Relaxed point defects in SrIn2S4 (Fddd)

Each is one defect in a periodic cell, named by the atoms that it adds and removes. Nearby atoms may have rearranged, and its site needn't be the most stable one. Unless it was free, the lattice is the bulk crystal's, which may come from another functional.

S in place of one Sr atom (In16S33Sr7, charge +1, atomic moments summing to 0.7 μB), loosely relaxed in r2SCAN:
56
Lattice="-6.5592 10.5486 0 -6.5592 -10.5486 0 -6.5592 0 10.6373" pbc="T T T"
S -6.457 1.829 0.017
S -3.225 3.44 0.029
S -6.522 -8.64 0.065
In -8.235 -5.194 0.054
S -6.525 8.718 0.057
In -8.259 0.207 0.349
In -1.143 0.039 1.229
In -8.668 5.284 1.188
S -5.767 -2.845 1.662
S -6.314 5.27 1.836
S -3.459 -0.031 1.938
S -6.692 -4.635 1.992
S -9.886 -0.015 2.08
Sr -11.528 -2.583 2.678
Sr -11.385 2.56 2.733
Sr -4.865 2.609 2.759
S -9.981 5.178 3.275
S -13.007 0.029 3.409
S -10.063 -5.22 3.454
S -6.338 -0.023 3.468
In -8.606 -0.022 4.273
In -8.046 -5.07 4.754
In -8.266 5.189 4.966
In -14.741 -0.053 5.109
S -13.203 -3.46 5.247
S -13.157 3.512 5.199
S -9.839 -1.905 5.35
S -6.557 3.383 5.292
S -9.855 -8.766 5.364
S -9.842 1.837 5.387
S -9.77 8.627 5.354
In -11.547 -5.269 5.519
S -6.525 -3.327 5.489
In -4.918 -0.157 5.517
In -11.876 5.281 6.449
In -11.024 -0.052 6.503
S -9.717 -5.281 7.148
S -9.559 5.164 7.13
S -13.33 -0.037 7.233
S -6.546 -0.019 7.339
Sr -14.879 -2.688 7.822
Sr -14.731 2.638 7.899
Sr -8.092 -2.623 8.025
Sr -8.132 2.534 7.963
S -13.175 5.194 8.618
S -13.253 -5.283 8.749
S -9.714 -0.055 8.658
S -16.099 -0.006 8.878
In -10.902 -5.334 9.402
In -18.456 0.023 9.535
In -11.52 5.241 10.378
S -16.457 -3.393 10.492
S -9.786 -3.445 10.517
In -11.252 0.114 10.486
S -13.078 -1.877 10.63
S -16.302 3.37 10.586

S in place of one Sr atom (In16S33Sr7, charge +5, atomic moments summing to 0.6 μB), loosely relaxed in r2SCAN:
56
Lattice="-6.5592 10.5486 0 -6.5592 -10.5486 0 -6.5592 0 10.6373" pbc="T T T"
S -9.66 -3.293 0.033
In -4.782 0.314 0.011
S -3.211 3.51 0.072
In -8.11 -5.201 0.186
In -8.337 0.329 0.292
S -3.668 -3.642 0.411
In -8.16 4.928 0.425
In -1.11 0.09 1.157
S -6.519 -1.238 1.531
S -6.294 5.429 1.812
S -10.062 0.116 1.947
S -3.386 0.17 2.045
S -6.29 -5.301 2.052
S -4.473 -4.109 2.274
Sr -11.506 -2.489 2.621
Sr -4.912 2.86 2.685
Sr -11.612 2.494 2.773
S -9.778 4.97 3.049
S -6.471 0.037 3.192
S -13.032 -0.011 3.358
S -10.056 -5.125 3.472
In -8.857 0.043 4.11
In -7.855 -5.055 4.398
S -9.965 -8.99 5.102
In -14.709 -0.229 5.066
In -8.256 5.417 5.111
S -6.608 3.533 5.242
S -9.742 8.433 5.191
S -13.163 -3.323 5.309
S -9.884 -1.839 5.326
S -13.243 3.501 5.306
S -6.466 -3.32 5.388
In -4.953 -0.463 5.355
S -9.901 1.888 5.372
In -11.506 -5.153 5.563
In -11.073 -0.005 6.547
In -11.988 5.278 6.5
S -6.57 0.031 7.118
S -13.406 -0.023 7.201
S -9.675 5.199 7.165
S -9.769 -5.156 7.316
Sr -8.11 -2.481 7.81
Sr -14.802 2.625 7.774
Sr -14.939 -2.644 7.859
Sr -8.226 2.536 7.939
S -13.388 -5.23 8.724
S -9.871 -0.115 8.778
S -16.139 -0.024 8.799
S -13.243 5.387 8.821
In -11.109 -5.517 9.359
In -18.524 0.002 9.375
In -11.344 5.431 10.405
S -13.081 -8.636 10.549
S -16.395 3.272 10.501
S -13.124 2.022 10.554
S -13.2 8.727 10.567

S in place of one Sr atom (In16S33Sr7, charge -1, atomic moments summing to 0.7 μB), loosely relaxed in r2SCAN:
56
Lattice="-6.5592 10.5486 0 -6.5592 -10.5486 0 -6.5592 0 10.6373" pbc="T T T"
S -6.565 -8.705 0.024
S -6.547 8.661 0.02
S -6.523 -1.804 0.066
In -8.181 0.042 0.216
In -8.181 -5.331 0.251
In -8.592 5.241 1.108
In -1.196 -0.026 1.178
S -3.488 -0.098 1.909
S -6.31 5.255 1.858
S -6.456 -5.301 1.97
S -9.883 0.01 1.965
Sr -4.797 -2.756 2.62
Sr -11.483 -2.638 2.641
Sr -11.462 2.647 2.644
S -6.399 1.93 2.805
S -12.999 0.017 3.329
S -9.855 5.211 3.302
S -10.026 -5.208 3.42
S -6.37 0.048 3.621
In -7.734 -5.22 4.14
In -8.78 -0.017 4.195
In -14.693 0.042 5.058
In -8.168 5.219 5.055
S -13.093 -3.477 5.297
S -6.513 -3.336 5.269
S -13.103 3.473 5.311
S -9.799 8.739 5.315
S -9.736 -8.641 5.405
S -9.899 -1.886 5.36
S -9.873 1.863 5.364
In -11.408 -5.365 5.464
S -6.551 3.385 5.493
In -4.782 0.111 5.73
In -11.918 5.336 6.464
In -11.025 -0.013 6.557
S -9.588 5.283 7.124
S -13.356 -0.004 7.184
S -9.755 -5.233 7.269
S -6.602 -0.031 7.321
Sr -14.745 2.722 7.94
Sr -14.732 -2.666 7.989
Sr -8.182 -2.658 7.989
Sr -8.204 2.596 8.012
S -9.732 -0.052 8.693
S -13.142 5.321 8.651
S -13.327 -5.284 8.802
S -16.181 -0.015 8.798
In -10.996 -5.289 9.448
In -18.495 -0.023 9.527
S -13.105 1.868 10.432
In -11.469 5.155 10.446
In -11.396 0.075 10.482
S -9.776 3.366 10.519
S -16.384 -3.474 10.629
S -9.822 -3.437 10.617
S -16.372 3.387 10.6

S in place of one Sr atom (In16S33Sr7, charge -3, atomic moments summing to 0.6 μB), relaxed in r2SCAN:
56
Lattice="-6.5592 10.5486 0 -6.5592 -10.5486 0 -6.5592 0 10.6373" pbc="T T T"
S -3.24 -3.454 0.024
S -6.515 1.811 0.011
S -9.692 -3.569 0.09
S -6.586 8.801 0.11
In -8.154 -0.058 0.27
In -8.088 -5.543 0.393
In -8.635 5.203 1.201
In -7.604 -10.06 1.258
S -3.428 -0.091 1.803
S -6.274 -4.984 1.919
S -6.272 5.278 1.854
S -9.845 -0.056 1.97
S -8.447 -7.599 2.103
Sr -11.464 -2.537 2.649
Sr -4.769 -2.647 2.702
Sr -4.758 2.637 2.703
S -12.953 0.013 3.383
S -9.833 5.301 3.365
S -6.279 -0.016 3.47
S -10.03 -5.089 3.564
In -7.594 -5.475 3.96
In -8.642 0.029 4.131
In -14.667 0.035 5.059
In -8.157 5.277 5.071
S -6.53 -3.478 5.264
S -9.827 -1.84 5.324
S -6.444 3.465 5.333
S -9.73 8.684 5.335
S -9.845 -8.738 5.406
S -13.098 -3.397 5.405
S -9.68 1.886 5.387
S -13.152 3.358 5.444
In -11.384 -5.193 5.621
In -4.887 -0.086 5.552
In -10.972 0.066 6.439
In -11.901 5.25 6.415
S -13.295 0.022 7.173
S -9.571 5.231 7.16
S -6.577 -0.185 7.262
S -9.77 -5.238 7.404
Sr -8.074 2.504 7.885
Sr -14.675 -2.695 8.033
Sr -8.184 -2.669 8.008
Sr -14.714 2.711 8.013
S -9.726 -0.062 8.625
S -13.127 5.352 8.639
S -16.09 -0.085 8.791
S -13.341 -5.359 8.853
In -18.434 -0.108 9.455
In -11.024 -5.361 9.611
S -12.92 -8.628 10.299
In -11.384 -0.007 10.389
S -9.975 3.309 10.365
In -11.475 5.322 10.393
S -13.033 -1.868 10.582
S -16.23 3.363 10.579

S in place of one In atom (In15S33Sr8, charge +3), loosely relaxed in r2SCAN:
56
Lattice="-6.5592 10.5486 0 -6.5592 -10.5486 0 -6.5592 0 10.6373" pbc="T T T"
S -9.791 -3.417 0.001
S -6.574 1.885 0.011
S -3.259 3.412 0.002
S -6.572 8.657 0.018
In -8.154 -5.286 0.332
In -8.182 -0.012 0.279
In -8.754 5.278 1.031
In -1.164 0.026 1.146
S -3.494 -0.004 1.808
S -6.411 5.306 1.76
S -9.852 0.006 2.016
S -6.498 -5.302 2.152
Sr -4.8 -2.627 2.548
Sr -11.35 2.563 2.504
Sr -11.457 -2.495 2.645
Sr -4.912 2.559 2.655
S -13.018 0.111 3.321
S -9.916 5.245 3.266
S -10.107 -5.25 3.488
S -6.275 -0.115 3.527
In -7.828 -5.277 4.216
In -8.603 0.026 4.194
In -7.857 5.269 4.445
In -14.718 -0.043 5.033
S -9.774 -8.688 5.311
S -13.102 -3.416 5.303
S -9.761 -1.882 5.327
S -9.807 1.905 5.302
S -6.509 3.427 5.309
S -9.793 8.657 5.311
In -11.428 -5.255 5.625
In -4.856 -0.015 5.602
S -6.489 -3.639 5.74
S -13.023 3.658 5.73
In -10.984 0.019 6.431
S -12.237 5.283 6.731
S -10.341 5.278 6.943
S -13.317 0.043 7.115
S -9.735 -5.245 7.325
S -6.59 -0.051 7.297
Sr -14.674 -2.548 7.99
Sr -14.928 2.541 8.049
Sr -8.128 2.485 7.972
Sr -8.353 -2.487 8.102
S -9.787 0.057 8.635
S -13.166 5.279 8.589
S -13.494 -5.301 8.772
S -16.161 -0.052 8.832
In -11.136 -5.277 9.396
In -18.493 -0.051 9.49
In -11.475 0.05 10.364
In -11.384 5.28 10.426
S -16.472 3.409 10.545
S -13.097 -8.685 10.603
S -9.953 -3.409 10.564
S -13.09 -1.846 10.617

S in place of one In atom (In15S33Sr8, charge +1), loosely relaxed in r2SCAN:
56
Lattice="-6.5592 10.5486 0 -6.5592 -10.5486 0 -6.5592 0 10.6373" pbc="T T T"
S -9.725 -3.413 0.027
S -3.251 -3.4 0.033
S -9.755 3.408 0.003
S -3.222 3.392 0.017
S -6.565 8.69 0.002
In -8.193 -0.043 0.239
In -8.108 -5.31 0.263
In -1.173 0.04 1.141
In -8.626 5.284 1.204
S -6.243 5.3 1.583
S -3.507 -0.001 1.814
S -9.892 -0.014 1.966
S -6.509 -5.324 2.112
Sr -4.831 -2.681 2.612
Sr -11.53 -2.569 2.64
Sr -11.347 2.613 2.553
Sr -4.978 2.617 2.627
S -13.049 0.095 3.329
S -9.879 5.24 3.349
S -10.214 -5.271 3.48
S -6.322 -0.093 3.495
In -7.932 -5.258 4.121
In -8.66 0.006 4.154
In -14.762 -0.063 5.04
In -8.3 5.214 5.221
S -9.804 -8.693 5.298
S -13.189 -3.442 5.303
S -9.846 -1.879 5.295
S -9.853 1.874 5.272
S -6.558 3.393 5.3
S -9.871 8.666 5.306
S -6.796 -3.502 5.52
In -11.542 -5.271 5.641
In -4.921 0.016 5.583
S -13.099 3.713 5.598
In -11.049 0.013 6.416
S -12.222 5.421 6.43
S -13.37 0.03 7.124
S -9.762 -5.244 7.306
S -6.622 -0.04 7.305
S -9.531 5.159 7.336
Sr -14.752 -2.713 7.967
Sr -14.88 2.608 8.023
Sr -8.167 2.587 7.974
Sr -8.352 -2.519 8.06
S -13.027 5.416 8.367
S -9.807 0.038 8.604
S -13.269 -5.318 8.843
S -16.163 -0.036 8.792
In -10.966 -5.274 9.513
In -18.488 -0.013 9.481
In -11.291 5.286 10.204
In -11.467 0.001 10.361
S -13.081 -8.668 10.628
S -13.088 -1.874 10.627
S -13.123 1.844 10.61

S in place of one In atom (In15S33Sr8, charge +2, atomic moments summing to 0.7 μB), loosely relaxed in r2SCAN:
56
Lattice="-6.5592 10.5486 0 -6.5592 -10.5486 0 -6.5592 0 10.6373" pbc="T T T"
S -9.782 -3.403 0.011
S -3.255 3.397 0.011
S -6.595 8.677 0.008
In -8.174 -5.289 0.301
In -8.202 -0.034 0.258
In -1.186 0.052 1.13
In -8.697 5.278 1.181
S -6.322 5.303 1.666
S -3.514 0.007 1.806
S -9.888 -0.001 1.988
S -6.495 -5.305 2.088
Sr -11.353 2.595 2.541
Sr -4.8 -2.654 2.586
Sr -11.524 -2.531 2.638
Sr -4.979 2.6 2.632
S -13.046 0.124 3.309
S -10.169 -5.249 3.44
S -9.901 5.244 3.371
S -6.309 -0.115 3.503
In -7.893 -5.28 4.106
In -8.641 0.019 4.165
In -14.749 -0.033 5.021
In -8.174 5.255 5.083
S -9.808 -8.686 5.297
S -13.114 -3.403 5.28
S -9.796 -1.882 5.302
S -9.84 1.889 5.291
S -6.509 3.402 5.29
S -9.829 8.671 5.301
In -11.486 -5.255 5.588
S -6.614 -3.623 5.607
In -4.898 0.002 5.581
S -13.132 3.66 5.617
In -11.022 0.004 6.417
S -12.283 5.304 6.536
S -13.349 0.076 7.103
S -9.766 -5.24 7.302
S -6.611 -0.088 7.291
S -9.278 5.243 7.332
Sr -14.689 -2.561 7.964
Sr -8.138 2.489 7.952
Sr -14.926 2.579 8.043
Sr -8.359 -2.519 8.086
S -13.095 5.305 8.453
S -9.81 0.026 8.616
S -13.432 -5.304 8.788
S -16.176 -0.031 8.81
In -11.047 -5.274 9.442
In -18.504 -0.042 9.48
In -11.363 5.282 10.328
In -11.485 0.028 10.359
S -13.09 -8.674 10.598
S -9.89 -3.419 10.635
S -13.098 -1.86 10.62
S -13.148 1.861 10.623
S -16.41 3.423 10.615

Sr in place of one S atom (In16S31Sr9, charge +2), relaxed in r2SCAN:
56
Lattice="-6.5592 10.5486 0 -6.5592 -10.5486 0 -6.5592 0 10.6373" pbc="T T T"
S -9.99 -3.533 0.009
S -6.471 1.808 0.031
S -3.437 3.37 0.048
S -3.113 -3.527 0.072
S -6.547 8.722 0.147
In -8.314 -5.36 0.201
In -8.168 0.013 0.229
In -8.091 5.024 0.851
In -1.171 0.248 1.019
S -3.445 -0.177 1.813
S -6.606 -5.452 1.945
S -9.795 0.112 2.019
Sr -5.334 -2.86 2.532
Sr -11.36 2.684 2.622
Sr -11.03 -2.474 2.664
Sr -4.795 2.466 2.688
Sr -8.259 7.945 2.699
S -9.609 5.3 3.07
S -13.097 -0.073 3.266
S -10.165 -5.317 3.435
S -6.257 -0.099 3.491
In -7.821 -5.414 4.147
In -8.56 0.062 4.219
S -13.163 -3.516 5.107
In -14.654 0.138 5.132
In -8.236 5.06 5.056
S -6.593 -3.519 5.227
S -9.754 -1.836 5.328
S -9.789 1.903 5.334
S -13.116 3.307 5.253
S -6.498 3.314 5.278
S -9.698 8.694 5.25
S -9.863 -8.707 5.356
In -11.479 -5.328 5.569
In -4.882 -0.09 5.584
In -11.931 5.197 6.403
In -10.954 0.013 6.488
S -9.597 5.199 7.108
S -13.279 -0.002 7.191
S -9.828 -5.235 7.324
S -6.561 -0.14 7.332
Sr -14.736 -2.698 7.91
Sr -8.137 2.542 7.948
Sr -8.183 -2.706 7.979
Sr -14.758 2.701 7.958
S -13.173 5.261 8.554
S -9.694 -0.058 8.666
S -13.34 -5.314 8.832
S -16.104 -0.057 8.783
In -18.415 -0.056 9.492
In -10.992 -5.325 9.572
In -11.438 -0.083 10.342
S -12.983 -8.605 10.538
S -13.139 -1.905 10.578
S -16.286 3.33 10.586
In -11.773 5.189 10.587

Sr in place of one S atom (In16S31Sr9, charge +4), relaxed in r2SCAN:
56
Lattice="-6.5592 10.5486 0 -6.5592 -10.5486 0 -6.5592 0 10.6373" pbc="T T T"
S -6.546 -8.684 0.048
S -3.329 -3.297 0.018
S -6.567 -1.97 0.045
S -9.839 3.509 0.027
S -9.751 -3.33 0.067
S -6.546 8.662 0.07
In -8.217 -5.335 0.294
In -8.669 -0.807 0.365
In -1.104 0.015 1.273
In -8.708 5.321 1.26
S -3.473 0.003 1.891
S -6.379 5.315 1.907
S -6.544 -5.321 2.041
S -9.952 0.074 2.148
Sr -11.51 2.69 2.716
Sr -4.956 -2.708 2.826
Sr -11.566 -2.536 2.782
Sr -4.809 2.7 2.788
S -9.971 5.273 3.404
S -10.109 -5.202 3.504
S -6.316 0.036 3.457
S -13.018 0.088 3.474
In -7.798 -5.233 4.204
In -8.592 -0.012 4.267
In -14.764 0.054 5.145
In -8.224 5.266 5.085
S -9.912 -8.688 5.324
S -6.658 -3.271 5.308
S -9.779 -1.971 5.306
S -6.516 3.472 5.314
S -13.204 -3.36 5.351
S -9.806 8.706 5.368
S -9.87 1.795 5.465
S -13.124 3.52 5.452
In -11.501 -5.154 5.589
In -4.953 -0.049 5.561
In -11.146 -0.248 6.296
In -11.915 5.549 6.378
S -9.645 5.175 7.184
S -6.596 -0.088 7.332
S -13.345 0.187 7.268
S -9.867 -5.079 7.366
Sr -14.764 -2.656 7.904
Sr -7.754 2.558 7.922
Sr -15.264 2.824 7.85
Sr -8.174 -2.615 7.992
Sr -11.408 2.672 7.969
S -9.876 0.11 8.552
S -13.137 5.154 8.628
S -13.407 -5.275 8.845
S -16.159 0.019 8.883
In -11.098 -5.198 9.548
In -18.514 -0.029 9.531
In -10.969 -0.863 10.445
In -11.595 5.52 10.479
S -10.047 3.511 10.615

Sr in place of one S atom (In16S31Sr9, charge -2), relaxed in r2SCAN:
56
Lattice="-6.5592 10.5486 0 -6.5592 -10.5486 0 -6.5592 0 10.6373" pbc="T T T"
S -6.443 -8.742 0.026
S -3.172 -3.443 0.046
S -6.474 -1.811 0.008
S -9.425 -3.291 0.086
S -6.374 8.621 0.08
In -8.065 0.084 0.19
S -3.01 3.296 0.203
In -8.05 -5.327 0.308
In -7.969 4.462 0.554
In -1.101 0.009 1.115
S -3.398 -0.173 1.866
S -6.366 -5.34 2.011
S -9.679 0.361 1.996
Sr -10.709 -2.352 2.491
Sr -7.712 7.082 2.457
Sr -4.774 2.608 2.601
Sr -5.041 -2.867 2.684
Sr -11.443 2.789 2.707
S -11.697 -5.022 2.925
S -12.991 -0.268 3.309
S -9.769 5.227 3.318
S -6.235 -0.022 3.469
In -8.149 -5.267 4.146
In -8.513 0.181 4.246
In -14.673 -0.06 5.065
S -9.826 -8.773 5.208
S -13.101 3.29 5.23
S -6.463 -3.379 5.338
S -9.725 -1.775 5.273
In -8.434 5.021 5.318
S -9.779 8.652 5.294
In -11.695 -5.179 5.417
S -9.817 1.925 5.39
S -13.518 -3.453 5.476
S -6.627 3.313 5.506
In -4.901 -0.113 5.579
In -11.001 0.02 6.464
In -12.123 5.182 6.456
S -9.933 -5.128 7.099
S -13.317 -0.018 7.167
S -6.543 -0.062 7.367
S -9.812 5.144 7.371
Sr -14.895 2.757 7.681
Sr -8.156 -2.756 7.917
Sr -14.77 -2.739 8.062
Sr -8.16 2.592 8.161
S -13.495 5.174 8.544
S -9.675 -0.062 8.611
S -13.292 -5.302 8.81
S -16.047 -0.044 8.763
In -10.922 -5.22 9.478
In -18.347 -0.012 9.506
S -16.569 3.181 10.236
In -11.309 -0.08 10.392
S -12.917 1.881 10.615
In -11.496 5.366 10.587

Sr in place of one S atom (In16S31Sr9, charge -4), loosely relaxed in r2SCAN:
56
Lattice="-6.5592 10.5486 0 -6.5592 -10.5486 0 -6.5592 0 10.6373" pbc="T T T"
S -6.571 -8.549 0.008
S -6.473 8.642 0.047
In -8.11 -5.31 0.105
S -6.53 -1.746 0.137
S -6.476 1.911 0.143
In -8.184 0.107 0.299
In -8.49 5.428 1.001
S -6.196 5.285 1.731
S -6.431 -5.11 1.839
In -13.734 0.095 1.896
S -3.336 -0.012 1.965
S -9.957 0.143 2.01
Sr -11.34 2.973 2.346
Sr -11.311 -2.65 2.459
Sr -4.995 -2.571 2.817
Sr -4.809 2.574 2.755
S -9.778 5.48 3.175
S -10.063 -5.275 3.351
S -6.392 0.042 3.546
In -7.709 -5.364 4.035
In -8.712 0.154 4.282
S -13.665 2.846 4.478
In -15.069 -0.172 4.816
Sr -11.999 0.525 5.028
S -13.137 -3.372 5.083
S -9.687 2.246 5.116
In -8.236 5.235 5.069
S -6.843 -3.408 5.166
S -10.062 -1.716 5.159
S -6.478 3.501 5.258
S -10.146 -8.723 5.535
In -11.432 -5.168 5.462
S -10.241 8.529 5.59
In -5.12 -0.04 5.72
In -11.73 4.941 6.031
S -9.692 -5.272 7.162
S -9.37 5.34 7.253
S -13.411 -0.02 7.371
S -6.804 -0.024 7.434
In -11.483 -1.905 7.662
Sr -14.778 2.599 7.801
Sr -8.309 2.576 7.933
Sr -8.064 -2.709 7.975
Sr -14.888 -2.536 7.962
S -13.159 5.199 8.487
S -9.855 0.019 8.61
S -13.259 -5.272 8.692
S -16.258 0.084 8.92
In -10.935 -5.175 9.366
In -18.607 0.061 9.617
In -11.478 5.252 10.199
S -16.332 -3.455 10.546
S -9.759 -3.319 10.518
In -11.306 0.089 10.534
S -16.217 3.522 10.514
S -9.809 3.422 10.573

Sr in place of one S atom (In16S31Sr9, charge +3, atomic moments summing to 0.5 μB), relaxed in r2SCAN:
56
Lattice="-6.5592 10.5486 0 -6.5592 -10.5486 0 -6.5592 0 10.6373" pbc="T T T"
S -6.449 1.872 0.043
S -3.241 -3.512 0.088
In -8.073 -5.368 0.235
In -8.141 0.062 0.244
S -6.538 8.662 0.165
In -8.393 4.993 0.884
In -1.162 0.199 1.034
S -3.444 -0.167 1.83
S -6.509 -5.445 2.044
S -9.79 0.126 2.015
Sr -5.357 -2.786 2.594
Sr -11.02 -2.459 2.614
Sr -4.804 2.472 2.668
Sr -11.408 2.618 2.682
Sr -8.283 7.921 2.735
S -9.727 5.3 3.205
S -13.1 -0.114 3.29
S -10.223 -5.309 3.387
S -6.279 -0.06 3.518
In -7.902 -5.409 4.145
In -8.588 0.074 4.233
In -14.679 0.124 5.137
In -8.249 5.027 5.109
S -13.209 -3.544 5.161
S -6.719 -3.494 5.264
S -9.802 -1.821 5.324
S -13.217 3.308 5.284
S -6.503 3.312 5.329
S -9.727 8.69 5.272
S -9.877 -8.702 5.356
S -9.798 1.923 5.362
In -11.477 -5.322 5.564
In -4.894 -0.076 5.603
In -12.081 5.216 6.374
In -10.975 0.028 6.5
S -13.297 0.025 7.197
S -9.759 5.219 7.176
S -9.77 -5.224 7.285
S -6.55 -0.166 7.368
Sr -14.687 -2.648 7.927
Sr -8.225 -2.655 8.009
Sr -8.083 2.471 7.979
Sr -14.806 2.658 7.972
S -13.332 -5.322 8.746
S -9.708 -0.055 8.675
S -13.202 5.256 8.708
S -16.094 -0.055 8.807
In -11.007 -5.314 9.474
In -18.399 -0.091 9.526
In -11.019 5.172 9.679
In -11.435 -0.055 10.363
S -16.45 3.281 10.549
S -12.963 -8.653 10.579
S -16.287 -3.495 10.59
S -13.125 -1.864 10.606
S -9.738 3.317 10.627

Sr in place of one S atom (In16S31Sr9, charge +1, atomic moments summing to 0.6 μB), relaxed in r2SCAN:
56
Lattice="-6.5592 10.5486 0 -6.5592 -10.5486 0 -6.5592 0 10.6373" pbc="T T T"
S -6.459 1.824 0.011
S -3.256 -3.475 0.071
In -5.106 5.235 0.122
S -6.542 8.704 0.126
In -8.246 -5.366 0.168
In -8.164 0.029 0.222
In -8.188 4.987 0.927
In -1.179 0.234 1.009
S -3.446 -0.181 1.818
S -6.599 -5.46 1.967
S -9.798 0.122 2.011
Sr -5.347 -2.867 2.539
Sr -11.013 -2.519 2.567
Sr -4.783 2.52 2.608
Sr -11.376 2.699 2.629
Sr -8.266 7.869 2.649
S -9.815 5.34 3.19
S -13.1 -0.101 3.254
S -10.128 -5.316 3.43
S -6.257 -0.08 3.477
In -7.799 -5.407 4.186
In -8.562 0.057 4.212
S -13.183 -3.526 5.081
In -14.658 0.128 5.118
In -8.291 5.073 5.053
S -6.531 3.33 5.232
S -9.699 8.695 5.243
S -9.861 -8.702 5.328
S -6.591 -3.508 5.28
S -9.768 -1.849 5.294
S -9.79 1.89 5.337
S -13.109 3.312 5.306
In -11.495 -5.33 5.538
In -4.88 -0.084 5.568
In -10.957 -0.006 6.476
In -11.955 5.208 6.497
S -9.599 5.196 7.143
S -13.28 -0.004 7.181
S -9.817 -5.237 7.282
S -6.559 -0.149 7.322
Sr -14.749 -2.704 7.941
Sr -8.181 -2.741 8.016
Sr -8.155 2.547 7.981
Sr -14.744 2.734 7.988
S -9.691 -0.075 8.652
S -13.151 5.265 8.673
S -13.311 -5.32 8.772
S -16.095 -0.037 8.769
In -10.987 -5.316 9.538
In -18.405 -0.063 9.481
In -11.426 -0.083 10.34
S -12.971 -8.636 10.538
S -16.339 -3.445 10.583
S -13.134 -1.875 10.578
S -16.395 3.298 10.555
S -9.831 3.31 10.62

Sr in place of one S atom (In16S31Sr9, charge -1, atomic moments summing to 0.6 μB), loosely relaxed in r2SCAN:
56
Lattice="-6.5592 10.5486 0 -6.5592 -10.5486 0 -6.5592 0 10.6373" pbc="T T T"
S -6.588 -1.88 0.011
S -3.326 -3.409 0.149
S -3.207 3.388 0.103
S -6.438 8.704 0.074
In -8.062 -5.34 0.244
In -8.124 0.072 0.206
In -8.232 4.673 0.786
In -1.2 0.102 1.037
S -3.454 -0.188 1.876
S -9.74 0.246 2.013
S -6.581 -5.408 2.126
S -5.549 5.535 2.28
Sr -10.883 -2.417 2.579
Sr -7.973 7.479 2.568
Sr -5.192 -2.917 2.68
Sr -4.905 2.593 2.692
Sr -11.455 2.757 2.708
S -13.047 -0.179 3.245
S -9.759 5.24 3.315
S -6.238 -0.085 3.478
In -8.526 0.098 4.235
In -8.153 -5.255 4.341
In -14.632 0.04 5.086
In -8.15 5.044 5.147
In -11.194 -5.29 5.183
S -9.693 8.665 5.232
S -9.803 -8.731 5.289
S -13.194 -3.491 5.288
S -9.691 -1.85 5.301
S -6.47 3.267 5.346
S -6.483 -3.428 5.418
S -9.802 1.87 5.381
S -13.14 3.373 5.366
In -4.851 -0.093 5.57
In -10.952 -0.046 6.495
In -11.903 5.211 6.452
S -13.282 -0.021 7.18
S -9.57 5.157 7.206
S -6.526 -0.083 7.339
S -9.735 -5.168 7.365
Sr -14.677 -2.739 7.906
Sr -14.794 2.773 7.941
Sr -8.099 2.563 7.974
Sr -8.107 -2.752 8.063
S -9.674 -0.078 8.669
S -13.284 -5.317 8.804
S -16.071 -0.052 8.761
S -13.046 5.254 8.753
In -10.936 -5.269 9.539
In -18.377 0.053 9.501
In -11.38 -0.167 10.399
S -16.69 3.13 10.428
In -11.377 5.308 10.536
S -13.092 -8.662 10.61
S -16.209 -3.412 10.596
S -12.941 1.822 10.629

Sr in place of one In atom (In15S32Sr9, charge -1), loosely relaxed in r2SCAN:
56
Lattice="-6.5592 10.5486 0 -6.5592 -10.5486 0 -6.5592 0 10.6373" pbc="T T T"
S -6.586 -8.712 0.004
S -6.588 -1.825 0.004
S -3.242 -3.391 0.1
S -9.766 3.391 0.088
In -8.18 -5.287 0.216
In -8.225 0.048 0.268
In -1.209 -0.048 1.133
In -8.63 5.278 1.232
S -3.532 -0.022 1.842
S -6.301 5.302 1.84
S -6.481 -5.31 1.947
S -9.917 0.032 2.009
Sr -5.023 -2.683 2.658
Sr -11.472 -2.599 2.654
Sr -11.579 2.608 2.678
Sr -4.912 2.663 2.665
S -13.092 -0.058 3.315
S -9.902 5.241 3.447
S -10.139 -5.247 3.469
S -6.361 0.042 3.469
In -7.808 -5.283 4.115
In -8.677 0 4.199
S -6.828 -3.243 5.068
In -14.784 0.069 5.054
S -13.412 3.229 5.099
In -8.145 5.264 5.175
S -9.953 -8.727 5.343
S -13.084 -3.401 5.322
S -9.936 -1.819 5.327
S -9.853 1.906 5.348
S -6.493 3.404 5.321
S -9.838 8.678 5.322
In -11.441 -5.262 5.613
In -4.979 -0.065 5.565
Sr -11.699 5.266 6.088
In -11.066 0.046 6.482
S -13.392 0.065 7.156
S -6.641 -0.063 7.325
S -9.764 -5.242 7.358
S -9.271 5.25 7.361
Sr -8.159 -2.696 7.907
Sr -14.719 2.768 7.94
Sr -14.687 -2.639 8
Sr -8.139 2.581 8.002
S -9.78 -0.05 8.642
S -13.181 5.306 8.591
S -16.16 0.054 8.807
S -13.216 -5.304 8.858
In -18.483 -0.017 9.496
In -10.946 -5.277 9.603
In -11.516 5.288 10.311
In -11.465 0.006 10.38
S -16.381 -3.424 10.633
S -13.097 1.865 10.634
S -9.859 3.425 10.636
S -13.095 8.66 10.63
